Relaxed structures: I-42d CuAlS2(103) on Cmc21 Si2N2O(110)

2 cells of CuAlS2(103) on 4 of Si2N2O(110), with [010] along [1-10]; the film is strained by +2.3% and −1.1% in the plane and −0.2% along its normal. The learned potential PET-MAD placed the film on the substrate, for up to three pairs of terminations. DFT then relaxed up to 6 Å on each side of the interface, with the rest of the substrate held and the rest of the film rigid, and the same atoms of each slab alone.

The interface (28 Al, 28 Cu, 64 N, 32 O, 56 S and 64 Si atoms), relaxed in r2SCAN+rVV10:
272
Lattice="0 5.2174 0 -19.3954 0 0 0 0 51.2" pbc="T T F"
N -18.668 2.259 6.542
N -13.819 2.259 6.542
N -8.97 2.259 6.542
N -4.121 2.259 6.542
Si -17.165 2.621 6.959
Si -12.316 2.621 6.959
Si -7.467 2.621 6.959
Si -2.618 2.621 6.959
O -16.581 4.103 7.069
O -11.732 4.103 7.069
O -6.883 4.103 7.069
O -2.034 4.103 7.069
N -16.215 1.462 7.701
N -11.366 1.462 7.701
N -6.517 1.462 7.701
N -1.668 1.462 7.701
Si -19.368 1.683 7.942
Si -14.519 1.683 7.942
Si -9.67 1.683 7.942
Si -4.821 1.683 7.942
Si -16.969 0.007 8.222
Si -12.12 0.007 8.222
Si -7.272 0.007 8.222
Si -2.423 0.007 8.222
N -18.65 0.19 8.51
N -13.802 0.19 8.51
N -8.953 0.19 8.51
N -4.104 0.19 8.51
O -19.175 2.77 9.177
O -14.326 2.77 9.177
O -9.477 2.77 9.177
O -4.628 2.77 9.177
Si -14.55 4.314 9.627
Si -9.701 4.314 9.627
Si -4.852 4.314 9.627
Si -0.003 4.314 9.627
N -16.228 4.71 9.686
N -11.379 4.71 9.686
N -6.53 4.71 9.686
N -1.681 4.71 9.686
N -18.648 4.506 11.166
N -13.799 4.506 11.166
N -8.95 4.506 11.166
N -4.102 4.506 11.166
Si -16.975 4.879 11.23
Si -12.126 4.879 11.23
Si -7.278 4.879 11.23
Si -2.429 4.879 11.23
O -16.716 1.174 11.76
O -11.867 1.174 11.76
O -7.019 1.174 11.76
O -2.17 1.174 11.76
N -16.222 3.775 12.321
N -11.373 3.775 12.321
N -6.524 3.775 12.321
N -1.675 3.775 12.321
Si -14.548 4.005 12.637
Si -9.699 4.005 12.637
Si -4.85 4.005 12.637
Si -0.001 4.005 12.637
Si -16.972 2.328 12.874
Si -12.123 2.328 12.874
Si -7.274 2.328 12.874
Si -2.425 2.328 12.874
N -18.646 2.558 13.191
N -13.797 2.558 13.191
N -8.948 2.558 13.191
N -4.1 2.558 13.191
O -19.141 5.16 13.751
O -14.292 5.16 13.751
O -9.443 5.16 13.751
O -4.594 5.16 13.751
Si -14.548 1.455 14.286
Si -9.699 1.455 14.286
Si -4.85 1.455 14.286
Si -0.001 1.455 14.286
N -16.222 1.84 14.351
N -11.373 1.84 14.351
N -6.524 1.84 14.351
N -1.675 1.84 14.351
N -18.646 1.605 15.828
N -13.797 1.605 15.828
N -8.948 1.605 15.828
N -4.1 1.605 15.828
Si -16.972 1.991 15.893
Si -12.123 1.991 15.893
Si -7.274 1.991 15.893
Si -2.425 1.991 15.893
O -16.716 3.503 16.428
O -11.867 3.503 16.428
O -7.019 3.503 16.428
O -2.17 3.503 16.428
N -16.222 0.887 16.989
N -11.373 0.887 16.989
N -6.524 0.887 16.989
N -1.675 0.887 16.989
Si -14.548 1.118 17.305
Si -9.699 1.118 17.305
Si -4.85 1.118 17.305
Si -0.001 1.118 17.305
Si -16.972 4.658 17.543
Si -12.123 4.658 17.543
Si -7.274 4.658 17.543
Si -2.425 4.658 17.543
N -18.646 4.888 17.859
N -13.797 4.888 17.859
N -8.948 4.888 17.859
N -4.1 4.888 17.859
O -19.141 2.272 18.419
O -14.292 2.272 18.419
O -9.443 2.272 18.419
O -4.594 2.272 18.419
Si -14.541 3.781 18.94
Si -0.005 3.776 18.942
Si -9.701 3.793 18.964
Si -4.852 3.786 18.961
N -16.215 4.16 19.008
N -11.374 4.188 19.038
N -6.523 4.187 19.021
N -1.677 4.167 19.028
N -18.635 3.822 20.469
N -13.77 3.884 20.463
N -8.96 4.039 20.504
N -4.106 3.952 20.511
Si -16.977 4.249 20.546
Si -2.415 4.242 20.588
Si -12.116 4.347 20.598
Si -7.278 4.408 20.553
O -16.758 0.537 21.102
O -6.997 0.706 21.068
O -2.156 0.49 21.221
O -11.835 0.636 21.165
N -16.213 3.121 21.602
N -1.677 3.07 21.628
N -11.369 3.277 21.739
N -6.532 3.315 21.658
Si -14.537 3.336 21.9
Si -0.011 3.299 21.916
Si -4.853 3.494 21.993
Si -9.695 3.581 22.006
Si -16.977 1.699 22.216
Si -7.312 1.863 22.17
Si -2.416 1.67 22.31
Si -12.058 1.784 22.321
N -8.994 2.075 22.414
N -4.093 2.02 22.507
N -18.648 1.904 22.582
N -13.747 1.958 22.563
O -19.193 4.503 22.94
O -14.253 4.537 22.923
O -9.35 4.731 23.143
O -4.639 4.649 23.169
Si -14.552 0.776 23.497
Si -0.017 0.725 23.6
Si -9.679 1.049 23.624
Si -4.962 0.984 23.558
N -16.146 1.29 23.633
N -6.57 1.467 23.656
N -1.675 1.16 23.81
N -11.368 1.319 23.839
Al -6.786 2.335 25.3
Al -16.481 1.145 25.39
S -8.968 2.077 25.386
S -18.485 0.238 25.479
S -4.468 1.75 25.528
S -14.173 0.313 25.565
Al -11.964 1.046 25.623
Al -2.208 1.219 25.597
S -10.517 4.714 26.36
S -0.955 2.613 26.718
S -6.668 4.305 26.799
Cu -8.449 0.491 26.91
Cu -18.346 3.62 26.878
S -16.422 2.482 27.163
Cu -4.989 0.569 27.538
S -2.774 5.042 27.512
S -12.517 2.225 27.596
Cu -14.418 3.342 27.763
Al -10.774 3.51 28.186
Al -1.1 1.083 28.302
S -8.952 2.19 28.638
S -18.656 5.007 28.709
Al -16.784 1 28.89
Al -7.113 3.473 28.882
S -5.249 2.182 29.189
S -14.926 4.939 29.269
Cu -13.025 1.029 29.507
Cu -3.443 3.636 29.495
S -11.232 4.824 29.971
S -1.568 2.348 30.082
Cu -9.379 0.852 30.427
Cu -19.025 3.51 30.394
S -17.125 2.282 30.683
S -7.427 4.891 30.683
Al -5.586 0.945 31.072
Al -15.284 3.554 31.072
S -13.426 2.296 31.434
S -3.728 4.905 31.434
Al -1.875 0.948 31.797
Al -11.572 3.557 31.797
S -9.74 2.266 32.176
S -0.043 4.875 32.176
Cu -17.551 0.948 32.508
Cu -7.854 3.557 32.508
S -6.001 2.239 32.88
S -15.699 4.848 32.88
Cu -13.835 0.938 33.245
Cu -4.137 3.547 33.245
S -2.234 2.282 33.584
S -11.931 4.891 33.584
Al -10.09 0.945 33.973
Al -0.392 3.554 33.973
S -17.93 2.296 34.334
S -8.232 4.905 34.334
Al -6.379 0.948 34.698
Al -16.076 3.557 34.698
S -14.244 2.266 35.077
S -4.547 4.875 35.077
Cu -2.66 0.948 35.409
Cu -12.358 3.557 35.409
S -10.505 2.239 35.78
S -0.808 4.848 35.78
Cu -18.339 0.938 36.145
Cu -8.641 3.547 36.145
S -6.738 2.282 36.485
S -16.435 4.891 36.485
Al -14.594 0.945 36.874
Al -4.896 3.554 36.874
S -3.039 2.296 37.235
S -12.736 4.905 37.235
Al -10.883 0.948 37.599
Al -1.185 3.557 37.599
S -18.748 2.266 37.977
S -9.051 4.875 37.977
Cu -7.164 0.948 38.31
Cu -16.862 3.557 38.31
S -15.009 2.239 38.681
S -5.312 4.848 38.681
Cu -3.447 0.938 39.046
Cu -13.145 3.547 39.046
S -11.242 2.282 39.386
S -1.544 4.891 39.386
Al -19.101 0.959 39.756
Al -9.404 3.568 39.756
S -7.577 2.282 40.137
S -17.274 4.891 40.137
Al -15.427 0.97 40.514
Al -5.73 3.579 40.514
S -3.913 2.255 40.864
S -13.611 4.864 40.864
Cu -11.697 0.899 41.203
Cu -2 3.508 41.203
S -0.1 2.244 41.586
S -9.798 4.853 41.586
Cu -8.041 1.207 42.126
Cu -17.739 3.816 42.126
S -15.843 2.294 42.288
S -6.145 4.903 42.288
Al -4.326 1.024 42.757
Al -14.024 3.633 42.757
Al -0.254 0.495 42.979
S -12.071 2.372 42.97
Al -9.952 3.104 42.979
S -2.373 4.981 42.97
Cu -16.119 0.499 43.647
Cu -6.421 3.108 43.647
Cu -13.068 0.829 44.044
Cu -3.37 3.438 44.044
S -8.42 2.185 44.136
S -18.117 4.794 44.136
S -4.754 1.98 44.69
S -14.452 4.589 44.69

The strained slab of I-42d CuAlS2(103) alone (28 Al, 28 Cu and 56 S atoms), relaxed in r2SCAN+rVV10:
112
Lattice="0 5.2174 0 -19.3954 0 0 0 0 33.6" pbc="T T F"
S -8.026 2.165 6.728
S -17.719 4.77 6.726
S -4.368 2.306 7.573
S -14.064 4.916 7.574
Al -16.178 0.473 7.809
Al -6.481 3.082 7.808
S -0.716 2.324 8.53
S -10.412 4.932 8.53
Al -12.416 0.576 8.731
Cu -8.387 1.237 8.712
Al -2.721 3.183 8.733
Cu -18.088 3.853 8.711
S -16.334 2.232 9.224
S -6.635 4.84 9.225
Cu -4.793 1.078 9.485
Cu -14.492 3.686 9.485
S -12.626 2.386 9.983
S -2.928 4.995 9.983
Al -0.969 0.971 10.284
Al -10.666 3.579 10.285
S -8.875 2.274 10.702
S -18.573 4.883 10.702
Al -16.754 0.982 11.044
Al -7.057 3.591 11.045
S -5.234 2.277 11.434
S -14.931 4.886 11.434
Cu -13.013 0.941 11.729
Cu -3.315 3.55 11.729
S -1.467 2.219 12.134
S -11.165 4.828 12.134
Cu -9.325 0.937 12.51
Cu -19.023 3.545 12.51
S -17.128 2.277 12.846
S -7.431 4.885 12.846
Al -5.59 0.94 13.235
Al -15.287 3.549 13.235
S -13.43 2.291 13.596
S -3.732 4.9 13.596
Al -1.878 0.943 13.96
Al -11.576 3.552 13.96
S -9.744 2.261 14.338
S -0.046 4.869 14.338
Cu -17.555 0.943 14.67
Cu -7.857 3.551 14.67
S -6.005 2.234 15.042
S -15.703 4.843 15.042
Cu -13.838 0.933 15.407
Cu -4.141 3.541 15.407
S -2.237 2.277 15.747
S -11.935 4.885 15.747
Al -10.094 0.94 16.135
Al -0.396 3.549 16.135
S -17.934 2.291 16.497
S -8.236 4.9 16.497
Al -6.382 0.943 16.86
Al -16.08 3.552 16.86
S -14.248 2.261 17.239
S -4.55 4.869 17.239
Cu -2.664 0.943 17.571
Cu -12.361 3.551 17.571
S -10.509 2.234 17.943
S -0.811 4.843 17.943
Cu -18.342 0.933 18.308
Cu -8.645 3.541 18.308
S -6.741 2.277 18.648
S -16.439 4.885 18.648
Al -14.598 0.94 19.036
Al -4.9 3.549 19.036
S -3.042 2.291 19.398
S -12.74 4.9 19.398
Al -10.886 0.943 19.761
Al -1.189 3.552 19.761
S -18.752 2.261 20.14
S -9.054 4.869 20.14
Cu -7.168 0.943 20.472
Cu -16.866 3.551 20.472
S -15.013 2.234 20.844
S -5.315 4.843 20.844
Cu -3.451 0.933 21.209
Cu -13.149 3.541 21.209
S -11.245 2.277 21.548
S -1.548 4.885 21.548
Al -19.105 0.954 21.919
Al -9.407 3.563 21.919
S -7.58 2.277 22.299
S -17.278 4.886 22.299
Al -15.431 0.965 22.677
Al -5.733 3.574 22.677
S -3.917 2.25 23.026
S -13.615 4.858 23.026
Cu -11.701 0.894 23.365
Cu -2.003 3.503 23.365
S -0.104 2.239 23.748
S -9.801 4.847 23.748
Cu -8.045 1.202 24.288
Cu -17.742 3.811 24.288
S -15.846 2.289 24.45
S -6.149 4.897 24.45
Al -4.33 1.019 24.92
Al -14.028 3.627 24.92
Al -0.258 0.49 25.142
S -12.075 2.367 25.132
Al -9.956 3.099 25.142
S -2.377 4.975 25.132
Cu -16.123 0.494 25.809
Cu -6.425 3.103 25.809
Cu -13.072 0.824 26.207
Cu -3.374 3.433 26.207
S -8.423 2.18 26.299
S -18.121 4.789 26.299
S -4.758 1.975 26.852
S -14.456 4.583 26.852

The interface (28 Al, 28 Cu, 64 N, 32 O, 56 S and 64 Si atoms), relaxed in r2SCAN+rVV10:
272
Lattice="0 5.2174 0 -19.3954 0 0 0 0 51.84" pbc="T T F"
N -18.668 2.259 6.709
N -13.819 2.259 6.709
N -8.97 2.259 6.709
N -4.121 2.259 6.709
Si -17.165 2.621 7.126
Si -12.316 2.621 7.126
Si -7.467 2.621 7.126
Si -2.618 2.621 7.126
O -16.581 4.103 7.236
O -11.732 4.103 7.236
O -6.883 4.103 7.236
O -2.034 4.103 7.236
N -16.215 1.462 7.868
N -11.366 1.462 7.868
N -6.517 1.462 7.868
N -1.668 1.462 7.868
Si -19.368 1.683 8.109
Si -14.519 1.683 8.109
Si -9.67 1.683 8.109
Si -4.821 1.683 8.109
Si -16.969 0.007 8.389
Si -12.12 0.007 8.389
Si -7.272 0.007 8.389
Si -2.423 0.007 8.389
N -18.65 0.19 8.677
N -13.802 0.19 8.677
N -8.953 0.19 8.677
N -4.104 0.19 8.677
O -19.175 2.77 9.344
O -14.326 2.77 9.344
O -9.477 2.77 9.344
O -4.628 2.77 9.344
Si -14.55 4.314 9.794
Si -9.701 4.314 9.794
Si -4.852 4.314 9.794
Si -0.003 4.314 9.794
N -16.228 4.71 9.853
N -11.379 4.71 9.853
N -6.53 4.71 9.853
N -1.681 4.71 9.853
N -18.648 4.506 11.333
N -13.799 4.506 11.333
N -8.95 4.506 11.333
N -4.102 4.506 11.333
Si -16.975 4.879 11.397
Si -12.126 4.879 11.397
Si -7.278 4.879 11.397
Si -2.429 4.879 11.397
O -16.716 1.174 11.927
O -11.867 1.174 11.927
O -7.019 1.174 11.927
O -2.17 1.174 11.927
N -16.222 3.775 12.488
N -11.373 3.775 12.488
N -6.524 3.775 12.488
N -1.675 3.775 12.488
Si -14.548 4.005 12.804
Si -9.699 4.005 12.804
Si -4.85 4.005 12.804
Si -0.001 4.005 12.804
Si -16.972 2.328 13.041
Si -12.123 2.328 13.041
Si -7.274 2.328 13.041
Si -2.425 2.328 13.041
N -18.646 2.558 13.357
N -13.797 2.558 13.357
N -8.948 2.558 13.357
N -4.1 2.558 13.357
O -19.141 5.16 13.918
O -14.292 5.16 13.918
O -9.443 5.16 13.918
O -4.594 5.16 13.918
Si -14.548 1.455 14.453
Si -9.699 1.455 14.453
Si -4.85 1.455 14.453
Si -0.001 1.455 14.453
N -16.222 1.84 14.518
N -11.373 1.84 14.518
N -6.524 1.84 14.518
N -1.675 1.84 14.518
N -18.646 1.605 15.995
N -13.797 1.605 15.995
N -8.948 1.605 15.995
N -4.1 1.605 15.995
Si -16.972 1.991 16.06
Si -12.123 1.991 16.06
Si -7.274 1.991 16.06
Si -2.425 1.991 16.06
O -16.716 3.503 16.596
O -11.867 3.503 16.596
O -7.019 3.503 16.596
O -2.17 3.503 16.596
N -16.222 0.887 17.156
N -11.373 0.887 17.156
N -6.524 0.887 17.156
N -1.675 0.887 17.156
Si -14.548 1.118 17.472
Si -9.699 1.118 17.472
Si -4.85 1.118 17.472
Si -0.001 1.118 17.472
Si -16.972 4.658 17.71
Si -12.123 4.658 17.71
Si -7.274 4.658 17.71
Si -2.425 4.658 17.71
N -18.646 4.888 18.026
N -13.797 4.888 18.026
N -8.948 4.888 18.026
N -4.1 4.888 18.026
O -19.141 2.272 18.586
O -14.292 2.272 18.586
O -9.443 2.272 18.586
O -4.594 2.272 18.586
Si -14.555 3.789 19.123
Si -9.699 3.785 19.124
Si -4.852 3.782 19.118
Si -0.002 3.778 19.108
N -11.372 4.143 19.17
N -1.677 4.141 19.166
N -16.228 4.17 19.188
N -6.524 4.204 19.218
N -18.639 3.885 20.642
N -4.099 3.863 20.654
N -13.813 4.032 20.666
N -8.948 4.004 20.681
Si -2.426 4.273 20.707
Si -16.986 4.354 20.731
Si -12.134 4.447 20.681
Si -7.253 4.299 20.786
O -11.977 0.835 20.902
O -2.221 0.593 21.165
O -16.721 0.67 21.218
O -6.981 0.507 21.526
N -6.529 3.122 21.83
N -1.678 3.158 21.786
N -11.371 3.37 21.841
N -16.236 3.297 21.873
Si -4.851 3.341 22.107
Si 0.002 3.328 22.091
Si -9.691 3.51 22.146
Si -14.559 3.578 22.149
Si -12.142 1.821 22.208
Si -2.419 1.694 22.354
Si -16.933 1.778 22.403
Si -7.249 1.741 22.562
N -13.807 2.103 22.565
N -18.625 1.916 22.733
N -4.097 1.919 22.702
N -8.954 2.035 22.684
O -19.069 4.485 23.163
O -4.641 4.51 23.199
O -14.214 4.699 23.34
O -9.291 4.647 23.376
N -11.554 1.021 23.524
Si -9.946 0.965 23.608
Si -0.104 0.732 23.66
Si -14.509 1.051 23.676
Si -4.822 0.782 23.758
N -1.699 1.159 23.759
N -16.14 1.319 23.842
N -6.431 1.373 24.082
Cu -8.557 3.997 25.191
Cu -16.988 1.875 25.392
S -9.7 2.155 25.499
Cu -2.11 1.696 25.564
S -18.916 0.522 25.722
S -13.658 2.163 25.679
S -4.133 0.47 25.805
Al -6.213 1.31 25.96
Cu -11.67 3.14 26.007
Al -15.36 3.362 26.53
S -7.665 5.036 26.866
Al -19.247 4.045 27.089
Al -9.522 0.972 27.336
S -17.358 2.777 27.288
S -1.747 2.816 27.397
S -11.421 4.946 27.425
Cu -3.769 3.99 27.611
Cu -13.194 1.22 27.702
S -5.565 2.557 27.947
S -15.026 5.043 28.056
Cu -16.921 1.002 28.691
Cu -7.3 3.74 28.737
S -9.243 2.517 28.942
S -18.976 0.021 28.984
Al -1.42 1.356 29.167
Al -11.094 3.752 29.312
S -3.255 0.042 29.518
S -12.944 2.493 29.595
Al -5.098 1.334 29.84
Al -14.755 3.825 29.976
S -16.582 2.55 30.396
S -6.883 5.207 30.393
Cu -8.797 1.216 30.691
Cu -18.495 3.825 30.691
S -0.952 2.507 31.063
S -10.65 5.116 31.063
Cu -12.514 1.206 31.428
Cu -2.817 3.815 31.428
S -4.72 2.55 31.767
S -14.418 5.159 31.767
Al -16.259 1.214 32.156
Al -6.561 3.822 32.156
S -8.419 2.564 32.517
S -18.117 5.173 32.517
Al -0.575 1.216 32.881
Al -10.273 3.825 32.881
S -12.105 2.534 33.26
S -2.407 5.143 33.26
Cu -4.293 1.216 33.592
Cu -13.991 3.825 33.592
S -15.844 2.507 33.963
S -6.146 5.116 33.963
Cu -8.01 1.206 34.328
Cu -17.708 3.815 34.328
S -0.216 2.55 34.668
S -9.914 5.159 34.668
Al -11.755 1.214 35.057
Al -2.057 3.822 35.057
S -3.915 2.564 35.418
S -13.613 5.173 35.418
Al -15.466 1.216 35.782
Al -5.769 3.825 35.782
S -7.601 2.534 36.16
S -17.298 5.143 36.16
Cu -19.185 1.216 36.493
Cu -9.487 3.825 36.493
S -11.34 2.507 36.864
S -1.642 5.116 36.864
Cu -3.506 1.206 37.229
Cu -13.204 3.815 37.229
S -15.107 2.55 37.569
S -5.41 5.159 37.569
Al -7.251 1.214 37.958
Al -16.949 3.822 37.958
S -18.806 2.564 38.319
S -9.108 5.173 38.319
Al -10.962 1.216 38.683
Al -1.264 3.825 38.683
S -3.096 2.534 39.061
S -12.794 5.143 39.061
Cu -14.681 1.216 39.393
Cu -4.983 3.825 39.393
S -6.821 2.497 39.769
S -16.518 5.106 39.769
Cu -18.367 1.183 40.201
Cu -8.669 3.792 40.201
S -10.6 2.554 40.476
S -0.902 5.162 40.476
Al -2.723 1.255 40.862
Al -12.421 3.864 40.862
S -14.236 2.542 41.208
S -4.539 5.151 41.208
Al -6.34 1.235 41.621
Al -16.037 3.843 41.621
S -8.3 0.055 41.916
S -17.998 2.664 41.916
Cu -10.155 1.394 42.416
Cu -0.457 4.002 42.416
S -2.286 2.507 42.676
S -11.984 5.116 42.676
Al -17.782 0.842 43.149
Al -8.084 3.45 43.149
Cu -13.7 1.519 43.187
Cu -4.002 4.128 43.187
S -6.083 2.595 43.361
S -15.781 5.204 43.361
Al -2.122 0.748 44.098
Al -11.82 3.356 44.098
S -9.713 2.582 44.341
S -0.015 5.19 44.341
S -13.38 2.454 45.161
S -3.683 5.063 45.161

The strained slab of I-42d CuAlS2(103) alone (28 Al, 28 Cu and 56 S atoms), relaxed in r2SCAN+rVV10:
112
Lattice="0 5.2174 0 -19.3954 0 0 0 0 33.6" pbc="T T F"
S -10.108 2.237 6.725
S -0.41 4.846 6.725
S -13.764 2.418 7.296
S -4.066 5.027 7.296
Cu -18.413 1.088 7.364
Cu -8.716 3.697 7.363
Cu -2.067 0.763 7.766
Cu -11.765 3.371 7.766
S -7.728 0.033 8.427
S -17.425 2.642 8.427
Al -5.595 0.741 8.457
Al -15.292 3.349 8.457
Al -9.677 1.296 8.667
Al -19.375 3.905 8.667
S -1.784 2.552 9.14
S -11.482 5.16 9.14
Cu -13.351 1.455 9.312
Cu -3.653 4.064 9.312
S -5.453 2.491 9.841
S -15.151 5.099 9.841
Cu -17.066 1.179 10.192
Cu -7.368 3.788 10.192
S -9.263 2.519 10.562
S -18.961 5.127 10.562
Al -1.377 1.235 10.926
Al -11.075 3.844 10.925
S -12.922 2.55 11.305
S -3.224 5.159 11.305
Al -5.059 1.22 11.686
Al -14.756 3.829 11.686
S -16.59 2.523 12.037
S -6.892 5.132 12.037
Cu -8.779 1.211 12.383
Cu -18.477 3.82 12.383
S -0.934 2.502 12.755
S -10.631 5.111 12.755
Cu -12.496 1.201 13.12
Cu -2.798 3.809 13.12
S -4.701 2.545 13.46
S -14.399 5.153 13.46
Al -16.24 1.208 13.848
Al -6.543 3.817 13.848
S -8.4 2.559 14.21
S -18.098 5.168 14.21
Al -0.556 1.211 14.573
Al -10.254 3.82 14.573
S -12.086 2.529 14.952
S -2.388 5.137 14.952
Cu -4.275 1.211 15.284
Cu -13.973 3.82 15.284
S -15.825 2.502 15.656
S -6.127 5.111 15.656
Cu -7.992 1.201 16.021
Cu -17.689 3.809 16.021
S -0.197 2.545 16.361
S -9.895 5.153 16.361
Al -11.736 1.208 16.749
Al -2.039 3.817 16.749
S -3.896 2.559 17.111
S -13.594 5.168 17.111
Al -15.448 1.211 17.474
Al -5.75 3.82 17.474
S -7.582 2.529 17.853
S -17.28 5.137 17.853
Cu -19.166 1.211 18.185
Cu -9.469 3.82 18.185
S -11.321 2.502 18.557
S -1.623 5.111 18.557
Cu -3.487 1.201 18.922
Cu -13.185 3.809 18.922
S -15.089 2.545 19.262
S -5.391 5.153 19.262
Al -7.232 1.208 19.65
Al -16.93 3.817 19.65
S -18.788 2.559 20.012
S -9.09 5.168 20.012
Al -10.944 1.211 20.375
Al -1.246 3.82 20.375
S -3.078 2.529 20.754
S -12.776 5.137 20.754
Cu -14.662 1.211 21.086
Cu -4.964 3.82 21.086
S -6.802 2.492 21.462
S -16.5 5.1 21.462
Cu -18.348 1.177 21.894
Cu -8.651 3.786 21.894
S -10.581 2.548 22.169
S -0.883 5.157 22.169
Al -2.704 1.249 22.554
Al -12.402 3.858 22.554
S -14.218 2.537 22.9
S -4.52 5.145 22.9
Al -6.321 1.229 23.314
Al -16.019 3.838 23.314
S -8.281 0.049 23.609
S -17.979 2.658 23.609
Cu -10.136 1.388 24.108
Cu -0.439 3.997 24.108
S -2.267 2.502 24.369
S -11.965 5.111 24.369
Al -17.764 0.836 24.841
Al -8.066 3.445 24.841
Cu -13.681 1.513 24.879
Cu -3.983 4.122 24.879
S -6.065 2.59 25.054
S -15.762 5.198 25.054
Al -2.104 0.742 25.791
Al -11.802 3.351 25.791
S -9.694 2.576 26.034
S -19.392 5.185 26.034
S -13.362 2.449 26.853
S -3.664 5.058 26.853
